Relaxed structures from a DFT study of S on Se's site in free-standing monolayer 1T-SnSe2

They can include metastable forms and reference structures, such as a clean host or a free molecule. Learned potentials proposed many of the starting structures, and made any amorphous part.

A slab (SSe71Sn36, charge +2), relaxed in r2SCAN+rVV10:
108
Lattice="22.8928 0 0 -11.4464 19.8258 0 0 0 19" pbc="T T F"
Se 1.421 1.63 7.667
Se 0.213 3.718 7.668
Se 20.778 0.978 7.85
Se 17.104 1.069 7.949
Se 15.264 4.395 7.932
Se 19.115 4.388 7.873
Se 13.35 7.701 7.937
Se 17.19 7.704 7.909
Se 11.44 11.009 7.937
Se 15.269 11.014 7.923
Se 9.533 14.32 7.932
Se 13.363 14.333 7.91
Se 7.573 17.577 7.949
Se 11.454 17.659 7.874
Se 9.488 1.105 8.04
Se 13.312 1.09 7.985
Se 11.429 4.396 7.99
Se -1.794 7.664 8.035
Se 9.517 7.694 7.999
Se -3.793 11.005 7.954
Se 3.797 10.964 8.04
Se 7.617 10.999 7.99
Se -5.717 14.338 7.956
Se -1.9 14.32 8.007
Se 1.896 14.297 8.02
Se 5.695 14.282 7.986
Se -0.021 17.618 8.02
Se 3.789 17.604 7.994
Se -7.609 17.737 8.037
Se 7.596 4.389 8.078
Se 5.695 7.683 8.078
Se 0.022 10.981 8.057
Se -3.832 17.653 8.059
Se 5.617 1.107 8.158
Se 3.795 4.391 8.194
Se 1.865 7.611 8.156
Sn 22.758 0.033 9.396
Sn 20.95 3.166 9.397
Sn 13.357 3.303 9.548
Sn 17.159 3.281 9.493
Sn 15.269 6.604 9.497
Sn 19.082 6.583 9.467
Sn 13.357 9.911 9.504
Sn 17.165 9.902 9.503
Sn -3.818 13.212 9.548
Sn 7.634 13.215 9.549
Sn 11.449 13.219 9.497
Sn 15.254 13.212 9.504
Sn 9.517 16.518 9.494
Sn 13.338 16.531 9.467
Sn 7.536 19.767 9.538
Sn 9.557 3.313 9.615
Sn 7.653 6.617 9.633
Sn 11.46 6.612 9.55
Sn 5.743 9.919 9.616
Sn 9.551 9.917 9.55
Sn -1.936 9.95 9.587
Sn -0.002 13.225 9.61
Sn 3.816 13.214 9.597
Sn -5.701 16.472 9.59
Sn -1.899 16.51 9.611
Sn 1.9 16.513 9.591
Sn 5.697 16.489 9.563
Sn 0.001 19.822 9.596
Sn 3.778 19.814 9.563
Sn 5.754 3.323 9.726
Sn 3.852 6.621 9.727
Sn 1.929 9.954 9.671
Sn -3.765 19.819 9.673
Sn 1.948 3.322 9.82
Sn 0.005 6.835 9.868
Sn -7.43 19.71 9.87
S -0.065 2.16 10.906
Se -1.836 5.354 11.003
Se -9.635 18.858 11.003
Se 15.279 2.207 11.117
Se 19.104 2.201 11.067
Se 13.386 5.51 11.11
Se 17.21 5.487 11.059
Se -3.809 8.763 11.095
Se 11.47 8.822 11.115
Se 15.277 8.802 11.08
Se -5.733 12.106 11.093
Se 9.56 12.136 11.11
Se 13.357 12.127 11.08
Se -7.667 15.444 11.097
Se 7.646 15.427 11.117
Se 11.453 15.459 11.06
Se 5.7 18.708 11.147
Se 9.553 18.743 11.067
Se 7.648 2.186 11.247
Se 11.464 2.204 11.165
Se 9.569 5.514 11.18
Se 3.812 8.829 11.247
Se 7.655 8.829 11.18
Se -1.935 12.124 11.165
Se 1.913 12.143 11.21
Se 5.736 12.125 11.166
Se -3.818 15.386 11.167
Se -0.001 15.416 11.188
Se 3.814 15.416 11.168
Se -1.877 18.709 11.211
Se 1.907 18.72 11.168
Se 3.788 2.159 11.31
Se 1.858 5.5 11.309
Se 5.753 5.52 11.287
Se -0.026 8.942 11.33
Se -5.619 18.631 11.333

A slab (SSe71Sn36, charge +2), relaxed in r2SCAN+rVV10:
108
Lattice="22.8928 0 0 -11.4464 19.8258 0 0 0 19" pbc="T T F"
Se 21.027 1.041 7.689
Se 17.137 1.077 7.74
Se 19.069 4.453 7.687
Se 17.063 7.804 7.698
Se 11.479 17.469 7.719
Se 15.233 4.416 7.783
Se 13.321 7.722 7.826
Se 9.536 14.281 7.839
Se 7.632 17.579 7.793
Se 13.317 1.087 7.866
Se 7.623 4.393 7.936
Se 11.425 4.397 7.881
Se 0.079 4.473 7.9
Se 5.758 7.726 7.892
Se 9.543 7.709 7.876
Se -3.786 11.006 7.948
Se 3.809 11.014 7.927
Se 7.635 11.013 7.877
Se 11.448 11.015 7.857
Se 15.265 11.048 7.88
Se 1.886 14.298 7.946
Se 5.712 14.302 7.882
Se 13.385 14.303 7.89
Se -0.026 17.609 7.948
Se 3.79 17.596 7.866
Se 5.684 1.113 8.003
Se 9.506 1.092 7.954
Se 1.84 1.23 8.046
Se 3.827 4.404 7.958
Se -1.829 7.618 8.001
Se 1.918 7.72 7.952
Se -0.001 10.988 7.984
Se -5.711 14.33 7.971
Se -1.91 14.31 7.983
Se -3.829 17.628 7.991
Se -7.629 17.66 7.967
Sn 20.938 3.246 9.12
Sn 18.882 6.721 9.15
Sn 11.444 19.576 9.178
Sn 17.137 3.281 9.292
Sn 7.591 19.795 9.298
Sn 13.338 3.292 9.424
Sn 11.449 6.607 9.446
Sn 15.215 6.613 9.355
Sn 13.347 9.918 9.432
Sn 11.449 13.2 9.441
Sn 5.705 16.506 9.429
Sn 9.518 16.469 9.382
Sn 3.795 19.811 9.404
Sn 9.539 3.302 9.508
Sn 7.675 6.615 9.483
Sn 3.921 6.665 9.492
Sn 1.937 9.925 9.544
Sn 5.753 9.942 9.482
Sn 9.549 9.915 9.453
Sn -5.746 9.956 9.45
Sn -7.627 13.215 9.509
Sn 3.817 13.218 9.502
Sn 7.633 13.212 9.452
Sn -9.507 16.473 9.473
Sn 1.897 16.514 9.506
Sn -0.011 19.818 9.509
Sn 3.811 0.015 9.592
Sn 7.626 0 9.571
Sn 5.74 3.323 9.56
Sn 1.954 3.454 9.608
Sn 0.134 6.606 9.594
Sn -1.897 9.91 9.561
Sn -3.808 13.223 9.557
Sn -0.001 13.216 9.562
Sn -5.718 16.528 9.566
Sn -1.909 16.521 9.566
Se 19.131 2.222 10.802
Se 17.285 5.493 10.862
Se 9.577 18.818 10.882
Se 15.31 2.216 10.955
Se 13.415 5.5 10.997
Se -3.835 8.686 10.992
Se 11.47 8.809 11.023
Se 15.279 8.771 10.979
Se 9.55 12.126 11.028
Se 13.346 12.103 11.044
Se 11.423 15.44 10.997
Se 7.648 15.462 11.009
Se -9.654 18.752 11.017
Se 5.755 18.751 10.96
Se 7.628 2.214 11.13
Se 11.474 2.212 11.062
S -0.255 2.98 11.13
Se 5.791 5.541 11.094
Se 9.587 5.518 11.064
Se 3.873 8.85 11.089
Se 7.66 8.825 11.051
Se -5.728 12.083 11.097
Se -1.915 12.091 11.142
Se 1.919 12.109 11.119
Se 5.754 12.145 11.063
Se -7.654 15.418 11.109
Se -3.82 15.415 11.146
Se 0.013 15.422 11.127
Se 3.835 15.433 11.062
Se -1.898 18.732 11.13
Se 1.939 18.739 11.053
Se 3.751 2.229 11.165
Se 2.107 5.632 11.156
Se -0.009 8.771 11.15
Se -5.745 18.73 11.159
Se -1.353 4.951 11.313

A slab (SSe71Sn36), relaxed in r2SCAN+rVV10:
108
Lattice="22.8928 0 0 -11.4464 19.8258 0 0 0 19" pbc="T T F"
Se 1.922 1.096 7.891
Se 5.733 1.101 7.939
Se 17.161 1.102 7.925
Se 20.977 1.097 7.884
Se 0.001 4.419 7.891
Se 3.821 4.408 7.923
Se 7.632 4.403 7.947
Se 15.259 4.407 7.941
Se 19.074 4.41 7.917
Se -1.91 7.718 7.935
Se 1.911 7.716 7.934
Se 5.723 7.709 7.942
Se 9.539 7.707 7.945
Se 13.354 7.71 7.947
Se 17.17 7.713 7.945
Se 3.814 11.015 7.948
Se 7.63 11.012 7.941
Se 11.448 11.012 7.942
Se 5.719 14.316 7.94
Se 9.539 14.317 7.931
Se 13.359 14.318 7.94
Se -7.623 17.618 7.936
Se 3.809 17.621 7.944
Se 7.627 17.618 7.92
Se 11.45 17.621 7.912
Se 9.539 1.1 7.958
Se 13.348 1.101 7.951
Se 11.445 4.404 7.951
Se -3.815 11.018 7.958
Se -0.001 11.019 7.955
Se 15.265 11.015 7.951
Se -5.719 14.318 7.958
Se -1.908 14.32 7.966
Se 1.904 14.319 7.957
Se -3.811 17.622 7.96
Se -0.003 17.622 7.962
Sn 0.001 0.028 9.464
Sn 3.815 0.001 9.497
Sn 7.63 0.001 9.532
Sn 11.446 0.001 9.536
Sn 15.263 0.001 9.517
Sn 19.079 0.001 9.484
Sn -1.885 3.291 9.465
Sn 1.885 3.292 9.469
Sn 5.713 3.304 9.514
Sn 9.536 3.305 9.53
Sn 13.357 3.305 9.525
Sn 17.179 3.304 9.503
Sn -3.81 6.599 9.509
Sn 0.001 6.608 9.496
Sn 3.812 6.599 9.511
Sn 7.629 6.607 9.52
Sn 11.446 6.608 9.524
Sn 15.264 6.607 9.52
Sn -5.722 9.91 9.529
Sn -1.907 9.911 9.528
Sn 1.908 9.912 9.524
Sn 5.723 9.91 9.52
Sn 9.538 9.913 9.518
Sn 13.354 9.913 9.522
Sn -7.633 13.22 9.527
Sn -3.816 13.217 9.54
Sn 0 13.217 9.539
Sn 3.816 13.217 9.526
Sn 7.633 13.22 9.512
Sn 11.446 13.22 9.511
Sn -9.544 16.531 9.505
Sn -5.724 16.523 9.531
Sn -1.908 16.522 9.543
Sn 1.908 16.522 9.533
Sn 5.725 16.522 9.511
Sn 9.544 16.532 9.496
S -0.002 2.203 10.88
Se 3.779 2.202 11.069
Se 7.617 2.207 11.102
Se 11.448 2.206 11.107
Se 15.278 2.204 11.091
Se 19.111 2.199 11.059
Se -1.889 5.476 11.065
Se 1.89 5.477 11.067
Se 5.716 5.504 11.092
Se 9.536 5.51 11.102
Se 13.358 5.508 11.1
Se 17.178 5.5 11.088
Se -3.81 8.796 11.099
Se 0.002 8.799 11.094
Se 3.812 8.8 11.094
Se 7.63 8.811 11.096
Se 11.445 8.813 11.098
Se 15.261 8.808 11.101
Se -5.728 12.114 11.109
Se -1.907 12.111 11.113
Se 1.913 12.112 11.106
Se 5.728 12.116 11.095
Se 9.539 12.12 11.09
Se 13.349 12.119 11.097
Se -7.644 15.432 11.097
Se -3.82 15.422 11.116
Se 0.004 15.421 11.116
Se 3.824 15.422 11.1
Se 7.64 15.432 11.081
Se 11.443 15.429 11.081
Se -5.735 18.731 11.098
Se -1.909 18.728 11.115
Se 1.915 18.727 11.106
Se 5.735 18.729 11.08
Se -9.558 18.754 11.064
Se 9.553 18.753 11.056

A slab (SSe71Sn36, charge +1, net moment 1 μB), relaxed in r2SCAN+rVV10:
108
Lattice="22.8928 0 0 -11.4464 19.8258 0 0 0 19" pbc="T T F"
Se 1.924 1.091 7.848
Se 20.968 1.091 7.848
Se -0.001 4.425 7.846
Se 5.746 1.096 7.919
Se 17.146 1.097 7.922
Se 3.827 4.412 7.889
Se 7.647 4.407 7.947
Se 19.065 4.413 7.895
Se -1.917 7.734 7.921
Se 1.914 7.735 7.916
Se 5.733 7.723 7.945
Se -7.616 17.604 7.922
Se 7.615 17.605 7.922
Se 11.447 17.608 7.896
Se 9.552 1.104 7.974
Se 13.343 1.104 7.977
Se 11.448 4.406 7.975
Se 15.248 4.408 7.953
Se 9.545 7.713 7.967
Se 13.351 7.713 7.97
Se 17.161 7.723 7.953
Se -3.825 11.024 7.979
Se -0.001 11.031 7.971
Se 3.823 11.026 7.975
Se 7.632 11.015 7.975
Se 11.448 11.009 7.971
Se 15.262 11.014 7.979
Se -5.72 14.305 7.978
Se -1.909 14.317 7.996
Se 1.909 14.318 7.997
Se 5.719 14.307 7.978
Se 9.533 14.305 7.953
Se 13.361 14.305 7.954
Se -3.801 17.614 7.97
Se 0.001 17.624 7.996
Se 3.802 17.615 7.973
Sn 0 0.03 9.424
Sn -1.881 3.289 9.423
Sn 1.881 3.289 9.421
Sn 3.812 0.002 9.463
Sn 15.263 -0.002 9.539
Sn 19.081 0.002 9.464
Sn 5.711 3.303 9.487
Sn 17.183 3.303 9.493
Sn -3.807 6.599 9.493
Sn -0.001 6.605 9.46
Sn 3.808 6.599 9.483
Sn 7.632 6.609 9.528
Sn 15.262 6.609 9.534
Sn -1.905 9.914 9.538
Sn 1.905 9.914 9.535
Sn 11.447 13.216 9.535
Sn -9.543 16.533 9.496
Sn -5.721 16.523 9.537
Sn 5.722 16.524 9.54
Sn 9.543 16.533 9.492
Sn -3.816 19.823 9.534
Sn 9.537 3.305 9.557
Sn 13.357 3.305 9.56
Sn 11.447 6.611 9.552
Sn -5.722 9.911 9.563
Sn 5.723 9.911 9.556
Sn 9.541 9.911 9.552
Sn 13.352 9.911 9.555
Sn -7.632 13.219 9.563
Sn -3.812 13.219 9.579
Sn 0 13.22 9.574
Sn 3.812 13.219 9.58
Sn 7.632 13.219 9.56
Sn -1.906 16.52 9.572
Sn 1.906 16.521 9.575
Sn 0 19.822 9.578
S 0 2.204 10.837
Se 3.769 2.205 11.037
Se 19.125 2.205 11.04
Se -1.884 5.467 11.039
Se 1.887 5.468 11.035
Se -9.563 18.766 11.041
Se 9.563 18.765 11.04
Se 7.599 2.207 11.105
Se 11.446 2.206 11.139
Se 15.294 2.208 11.11
Se 5.706 5.498 11.081
Se 9.53 5.509 11.123
Se 13.361 5.509 11.127
Se 17.187 5.497 11.089
Se -3.802 8.782 11.11
Se 0.001 8.776 11.095
Se 3.804 8.781 11.103
Se 7.628 8.803 11.123
Se 11.446 8.811 11.133
Se 15.264 8.803 11.129
Se -5.725 12.114 11.143
Se -1.906 12.099 11.143
Se 1.905 12.098 11.142
Se 5.726 12.113 11.139
Se 9.544 12.12 11.127
Se 13.349 12.121 11.129
Se -7.649 15.446 11.111
Se -3.828 15.431 11.142
Se 3.829 15.43 11.144
Se 7.651 15.445 11.11
Se 11.446 15.439 11.09
Se -5.752 18.742 11.095
Se -1.923 18.731 11.14
Se 1.923 18.732 11.143
Se 5.754 18.742 11.098
Se -0.001 15.421 11.154

A slab (SSe71Sn36, charge +2), relaxed in HSE06:
108
Lattice="22.9362 0 0 -11.4681 19.8634 0 0 0 19" pbc="T T F"
Se 21.06 1.038 7.687
Se 19.112 4.46 7.695
Se 17.079 7.828 7.695
Se 11.496 17.482 7.718
Se 17.165 1.078 7.753
Se 15.26 4.428 7.792
Se 13.338 7.74 7.84
Se 7.642 17.612 7.812
Se 13.343 1.09 7.885
Se 7.637 4.401 7.945
Se 11.447 4.408 7.894
Se 0.075 4.489 7.903
Se 5.763 7.745 7.903
Se 9.555 7.727 7.893
Se 3.813 11.04 7.943
Se 7.645 11.036 7.9
Se 11.462 11.035 7.88
Se 15.284 11.07 7.892
Se 5.722 14.333 7.907
Se 9.547 14.3 7.86
Se 13.404 14.325 7.907
Se 3.796 17.632 7.89
Se 5.688 1.113 8.018
Se 9.52 1.093 7.969
Se 3.833 4.412 7.959
Se -1.838 7.63 8.017
Se 1.909 7.737 7.965
Se -3.798 11.031 7.954
Se -0.008 11.009 7.996
Se -1.916 14.342 7.996
Se 1.889 14.331 7.965
Se -5.728 14.36 7.982
Se -0.027 17.645 7.968
Se -7.648 17.692 7.979
Se -3.839 17.665 8.007
Se 1.826 1.232 8.061
Sn 20.987 3.243 9.102
Sn 18.903 6.746 9.126
Sn 11.463 19.592 9.153
Sn 17.172 3.291 9.282
Sn 7.605 19.839 9.293
Sn 13.362 3.301 9.424
Sn 11.465 6.619 9.446
Sn 15.238 6.627 9.351
Sn 13.367 9.937 9.436
Sn -5.76 9.984 9.444
Sn 5.713 16.541 9.441
Sn 9.531 16.495 9.379
Sn 3.8 19.852 9.411
Sn 9.555 3.31 9.505
Sn 7.684 6.627 9.48
Sn 3.921 6.68 9.481
Sn 1.935 9.945 9.542
Sn 9.56 9.932 9.463
Sn 5.757 9.961 9.485
Sn -7.644 13.24 9.509
Sn 3.82 13.246 9.507
Sn 7.641 13.236 9.464
Sn 11.467 13.224 9.45
Sn -9.522 16.497 9.473
Sn 1.898 16.548 9.513
Sn -0.015 19.859 9.513
Sn 3.812 0.013 9.595
Sn 7.636 0.002 9.574
Sn 5.747 3.33 9.553
Sn 1.955 3.472 9.595
Sn 0.13 6.616 9.604
Sn -1.907 9.932 9.561
Sn -0.004 13.243 9.559
Sn -3.819 13.251 9.55
Sn -5.731 16.559 9.565
Sn -1.916 16.555 9.568
Se 19.174 2.24 10.776
Se 17.318 5.515 10.832
Se 15.343 2.228 10.938
Se 5.771 18.795 10.949
Se 9.603 18.859 10.856
Se 11.491 2.22 11.048
Se 9.599 5.528 11.048
Se 13.436 5.513 10.98
Se -3.855 8.713 10.965
Se 7.666 8.838 11.04
Se 11.488 8.824 11.013
Se 15.308 8.789 10.959
Se 9.565 12.149 11.024
Se 13.37 12.126 11.034
Se 7.663 15.494 11.003
Se 11.441 15.473 10.983
Se -9.675 18.774 10.992
Se 1.939 18.779 11.045
Se 3.747 2.238 11.14
Se 7.638 2.222 11.112
S -0.267 3.027 11.105
Se 2.116 5.641 11.14
Se 5.795 5.551 11.072
Se -0.013 8.793 11.133
Se 3.873 8.865 11.071
Se -5.742 12.111 11.079
Se -1.924 12.12 11.123
Se 1.916 12.135 11.104
Se 5.757 12.167 11.057
Se -7.667 15.444 11.095
Se -3.831 15.445 11.129
Se 0.007 15.452 11.114
Se 3.838 15.465 11.056
Se -5.761 18.765 11.145
Se -1.906 18.77 11.119
Se -1.338 4.988 11.313

A slab (SSe71Sn36), relaxed in HSE06:
108
Lattice="22.9362 0 0 -11.4681 19.8634 0 0 0 19" pbc="T T F"
Se 1.921 1.097 7.903
Se 5.74 1.103 7.943
Se 21.013 1.097 7.905
Se -0.002 4.424 7.902
Se 3.827 4.416 7.93
Se 19.108 4.416 7.937
Se -1.917 7.728 7.944
Se 1.914 7.73 7.941
Se -7.644 17.651 7.947
Se 11.467 17.651 7.936
Se 9.56 1.105 7.964
Se 13.38 1.106 7.968
Se 17.196 1.105 7.951
Se 7.649 4.415 7.958
Se 11.47 4.416 7.971
Se 15.289 4.415 7.966
Se 5.738 7.728 7.957
Se 9.56 7.726 7.971
Se 13.379 7.725 7.974
Se 17.199 7.725 7.963
Se -3.826 11.036 7.962
Se 0 11.038 7.957
Se 3.826 11.037 7.963
Se 7.648 11.036 7.971
Se 11.469 11.034 7.973
Se 15.289 11.034 7.971
Se -5.736 14.344 7.964
Se -1.912 14.346 7.965
Se 1.913 14.347 7.966
Se 5.735 14.345 7.968
Se 9.557 14.343 7.964
Se 13.379 14.343 7.963
Se -3.82 17.655 7.959
Se 0.001 17.657 7.967
Se 3.823 17.656 7.965
Se 7.642 17.651 7.951
Sn 0 0.028 9.467
Sn 3.821 0.001 9.493
Sn 7.644 0 9.518
Sn 11.468 0.001 9.529
Sn 15.293 0.001 9.526
Sn 19.115 0.001 9.497
Sn -1.888 3.297 9.468
Sn 1.887 3.298 9.464
Sn 5.723 3.31 9.505
Sn 9.554 3.311 9.527
Sn 13.383 3.311 9.532
Sn 17.213 3.311 9.514
Sn -3.818 6.612 9.51
Sn 0.001 6.62 9.49
Sn 3.818 6.612 9.503
Sn 7.643 6.62 9.523
Sn 11.469 6.621 9.535
Sn 15.294 6.62 9.53
Sn -5.733 9.929 9.528
Sn -1.911 9.93 9.516
Sn 1.911 9.93 9.516
Sn 5.733 9.929 9.527
Sn 9.557 9.932 9.535
Sn 13.38 9.932 9.536
Sn -7.647 13.245 9.529
Sn -3.823 13.242 9.526
Sn 0 13.242 9.525
Sn 3.823 13.242 9.529
Sn 7.648 13.245 9.53
Sn 11.468 13.245 9.528
Sn -9.563 16.562 9.511
Sn -5.735 16.554 9.519
Sn -1.912 16.553 9.527
Sn 1.912 16.553 9.529
Sn 5.736 16.554 9.526
Sn 9.563 16.562 9.512
S 0.001 2.208 10.863
Se 3.788 2.207 11.048
Se -1.891 5.488 11.05
Se 1.893 5.488 11.046
Se 7.629 2.207 11.078
Se 11.466 2.207 11.091
Se 15.306 2.208 11.086
Se 19.151 2.207 11.054
Se 5.723 5.512 11.073
Se 9.551 5.516 11.091
Se 13.383 5.517 11.095
Se 17.214 5.513 11.082
Se -3.814 8.816 11.079
Se 0 8.817 11.07
Se 3.814 8.814 11.076
Se 7.641 8.824 11.091
Se 11.468 8.828 11.098
Se 15.296 8.827 11.094
Se -5.733 12.139 11.089
Se -1.911 12.134 11.084
Se 1.91 12.134 11.085
Se 5.733 12.138 11.091
Se 9.558 12.142 11.094
Se 13.38 12.143 11.094
Se -0.001 15.448 11.089
Se -7.652 15.463 11.081
Se -3.826 15.451 11.086
Se 3.824 15.451 11.09
Se 7.654 15.461 11.085
Se 11.469 15.46 11.081
Se -9.573 18.792 11.051
Se -5.743 18.766 11.072
Se -1.916 18.762 11.087
Se 1.913 18.761 11.09
Se 5.745 18.766 11.079
Se 9.575 18.79 11.052

A slab (SSe71Sn36, charge -1, net moment 1 μB), relaxed in r2SCAN+rVV10:
108
Lattice="22.8928 0 0 -11.4464 19.8258 0 0 0 19" pbc="T T F"
Se 1.926 1.092 7.886
Se 5.725 1.105 7.931
Se 17.169 1.098 7.926
Se 20.97 1.099 7.886
Se -0.005 4.421 7.887
Se 3.828 4.405 7.916
Se 7.628 4.41 7.945
Se 15.254 4.411 7.944
Se 19.082 4.403 7.916
Se -1.903 7.714 7.931
Se 1.906 7.72 7.931
Se 5.733 7.708 7.943
Se 17.162 7.716 7.946
Se 7.639 11.008 7.95
Se 5.715 14.319 7.949
Se 9.547 14.311 7.94
Se 13.35 14.319 7.944
Se -7.632 17.62 7.931
Se 3.818 17.616 7.946
Se 7.622 17.619 7.927
Se 11.454 17.613 7.914
Se 9.549 1.098 7.951
Se 13.344 1.106 7.951
Se 11.453 4.401 7.952
Se 9.534 7.714 7.952
Se 13.362 7.707 7.952
Se -3.822 11.02 7.955
Se 0.007 11.013 7.95
Se 3.811 11.019 7.952
Se 11.442 11.015 7.952
Se 15.27 11.009 7.954
Se -5.714 14.313 7.953
Se -1.914 14.323 7.96
Se 1.915 14.315 7.956
Se -3.805 17.616 7.951
Se -0.007 17.626 7.958
Sn -0.001 0.027 9.465
Sn 3.814 0.001 9.491
Sn 7.629 0.001 9.525
Sn 11.446 0.001 9.533
Sn 15.263 0.001 9.52
Sn 19.078 0 9.489
Sn -1.884 3.29 9.468
Sn 1.885 3.293 9.463
Sn 5.712 3.305 9.508
Sn 9.536 3.305 9.528
Sn 13.357 3.305 9.527
Sn 17.18 3.304 9.505
Sn -3.81 6.599 9.508
Sn 0.001 6.608 9.492
Sn 3.812 6.601 9.509
Sn 7.63 6.607 9.523
Sn 11.447 6.608 9.53
Sn 15.265 6.607 9.525
Sn -5.722 9.91 9.53
Sn -1.908 9.912 9.525
Sn 1.908 9.912 9.523
Sn 5.723 9.91 9.527
Sn 9.539 9.913 9.529
Sn 13.355 9.913 9.531
Sn -7.633 13.22 9.53
Sn -3.816 13.217 9.536
Sn 0 13.217 9.536
Sn 3.816 13.217 9.531
Sn 7.633 13.219 9.524
Sn 11.447 13.219 9.522
Sn -9.545 16.531 9.507
Sn -5.725 16.523 9.525
Sn -1.908 16.522 9.536
Sn 1.908 16.522 9.533
Sn 5.724 16.523 9.519
Sn 9.544 16.53 9.504
S -0.006 2.208 10.88
Se 3.784 2.2 11.063
Se 7.608 2.21 11.099
Se 11.453 2.202 11.106
Se 15.271 2.209 11.096
Se 19.118 2.197 11.062
Se -1.881 5.473 11.064
Se 1.882 5.48 11.065
Se 5.72 5.498 11.092
Se 9.527 5.511 11.107
Se 13.365 5.502 11.105
Se 17.172 5.503 11.093
Se -3.816 8.802 11.1
Se 0.007 8.795 11.091
Se 3.802 8.803 11.098
Se 7.634 8.805 11.104
Se 11.439 8.817 11.109
Se 15.27 8.805 11.107
Se -5.719 12.111 11.11
Se -1.916 12.115 11.112
Se 1.916 12.107 11.108
Se 5.717 12.119 11.106
Se 9.546 12.116 11.103
Se 13.343 12.124 11.107
Se -7.649 15.439 11.099
Se -3.815 15.419 11.11
Se -0.007 15.426 11.114
Se 3.827 15.419 11.105
Se 7.632 15.438 11.094
Se 11.45 15.428 11.089
Se -5.744 18.736 11.093
Se -1.905 18.724 11.109
Se 1.904 18.731 11.108
Se 5.741 18.727 11.086
Se -9.551 18.752 11.063
Se 9.547 18.758 11.062

A slab (SSe71Sn36, charge -2), relaxed in r2SCAN+rVV10:
108
Lattice="22.8928 0 0 -11.4464 19.8258 0 0 0 19" pbc="T T F"
Se 1.893 1.11 7.889
Se 5.743 1.116 7.931
Se 9.516 1.116 7.948
Se 13.366 1.115 7.948
Se 17.139 1.116 7.931
Se 20.989 1.11 7.89
Se -0.005 4.397 7.889
Se 3.813 4.41 7.924
Se 7.626 4.387 7.944
Se 15.256 4.387 7.943
Se 19.069 4.41 7.923
Se -1.936 7.729 7.931
Se 1.925 7.729 7.932
Se 5.7 7.725 7.945
Se 13.329 7.724 7.949
Se 17.182 7.724 7.943
Se -3.822 10.997 7.948
Se -0.005 11.019 7.949
Se 3.811 10.997 7.95
Se -5.747 14.331 7.948
Se 9.514 14.332 7.945
Se 13.368 14.331 7.944
Se -7.634 17.598 7.931
Se -3.819 17.625 7.948
Se 3.808 17.624 7.949
Se 7.622 17.598 7.932
Se 11.441 17.622 7.925
Se 11.441 4.409 7.953
Se 9.552 7.724 7.95
Se 7.625 11.017 7.955
Se 11.441 10.995 7.95
Se 15.256 11.017 7.953
Se -1.894 14.332 7.951
Se 1.884 14.332 7.952
Se 5.736 14.331 7.95
Se -0.005 17.604 7.951
Sn -0.005 0.031 9.473
Sn 3.808 0.004 9.497
Sn 7.624 0.004 9.522
Sn 11.441 0.004 9.53
Sn 15.259 0.003 9.523
Sn 19.074 0.004 9.497
Sn -1.889 3.293 9.473
Sn 1.878 3.293 9.473
Sn 5.706 3.306 9.512
Sn 9.53 3.308 9.528
Sn 13.352 3.308 9.528
Sn 17.176 3.307 9.512
Sn -0.005 6.609 9.497
Sn 3.804 6.602 9.513
Sn 7.623 6.61 9.525
Sn 11.441 6.611 9.529
Sn 15.259 6.61 9.524
Sn 19.078 6.602 9.512
Sn -1.913 9.914 9.523
Sn 1.902 9.914 9.524
Sn 5.717 9.913 9.53
Sn 9.533 9.916 9.53
Sn 13.349 9.916 9.529
Sn 17.166 9.913 9.528
Sn -3.821 13.22 9.53
Sn -0.005 13.219 9.531
Sn 3.811 13.22 9.532
Sn 7.628 13.223 9.53
Sn 11.441 13.224 9.525
Sn 15.254 13.223 9.528
Sn -5.73 16.526 9.522
Sn -1.914 16.525 9.53
Sn 1.903 16.525 9.531
Sn 5.72 16.526 9.524
Sn 9.539 16.535 9.513
Sn 13.343 16.535 9.512
S -0.005 2.206 10.889
Se 3.776 2.226 11.073
Se 7.611 2.206 11.097
Se 11.441 2.229 11.109
Se 15.27 2.207 11.097
Se 19.106 2.226 11.073
Se -1.914 5.47 11.073
Se 1.903 5.47 11.073
Se 5.69 5.493 11.098
Se 9.549 5.499 11.108
Se 13.334 5.499 11.108
Se 17.192 5.494 11.097
Se -3.815 8.802 11.097
Se -0.006 8.825 11.096
Se 3.804 8.801 11.099
Se 7.624 8.833 11.109
Se 11.441 8.814 11.107
Se 15.258 8.833 11.108
Se -5.749 12.107 11.109
Se -1.895 12.104 11.108
Se 1.883 12.104 11.109
Se 5.738 12.107 11.111
Se 9.516 12.11 11.109
Se 13.366 12.111 11.108
Se -7.644 15.435 11.097
Se -3.825 15.447 11.108
Se -0.006 15.423 11.108
Se 3.813 15.447 11.109
Se 7.634 15.435 11.099
Se 11.441 15.455 11.098
Se -9.579 18.747 11.074
Se -5.719 18.722 11.095
Se -1.936 18.719 11.108
Se 1.924 18.719 11.108
Se 5.709 18.722 11.096
Se 9.569 18.747 11.074
